Computed properties of RbInTe (Cmcm)

This crystal was derived from KInPo (P21/m; itself a constructed crystal) by replacing Po by Te, then replacing K by Rb.

Method
r2SCAN: meta-GGA DFT (VASP), gave the structure
PBEsol: plane-wave DFT (GPAW), relaxed for itself
PET-OMat-S: machine-learned potential, relaxed for itself

Computing times, on virtual CPUs of a shared Intel Xeon server
Method | k-points | One run
r2SCAN (VASP) | 8×7×8 | not given
r2SCAN (GPAW) | 8×7×8 | 7 min on 8 CPUs
PBEsol (GPAW) | 8×7×8 | 5 min on 4 CPUs
HSE06 (VASP) | 8×6×8 | not given
PET-OMat-S | n/a | under 1 s on 1 CPU
One run is the wall time to compute the 6-atom cell from scratch, at fixed geometry with those k-points, plus any analysis of its bands, orbitals and charges, which differs between methods. HSE06 (VASP) takes its exact exchange from every second k-point along each axis.

The density of states is a broadened average over interpolated bands, and can be 20% or more from the value at the Fermi level itself.

Properties
Formation energy (eV/atom): r2SCAN gives −0.842, PBEsol gives −0.639, PET-OMat-S gives −0.686
Volume per atom (Å³): r2SCAN gives 39.73, PBEsol gives 38.08, PET-OMat-S gives 41.13
Bulk modulus (GPa): PET-OMat-S gives 17
Density of states at E_F (states/eV per atom): r2SCAN gives 0.06, PBEsol gives 0.08

It has no band gap in r2SCAN, and the states at the Fermi level are mainly In s, In p and Te p.

Stability
At 0 K, PET-OMat-S finds no imaginary vibration in a supercell of 24 atoms.

Structure
data_RbInTe
_symmetry_space_group_name_H-M 'Cmcm'
_symmetry_Int_Tables_number 63
_cell_length_a 4.501
_cell_length_b 19.267
_cell_length_c 5.497
_cell_angle_alpha 90
_cell_angle_beta 90
_cell_angle_gamma 90
loop_
_atom_site_label
_atom_site_fract_x
_atom_site_fract_y
_atom_site_fract_z
Rb1 0 0.1733 0.75
In1 0 0.0285 0.25
Te1 0 0.63 0.25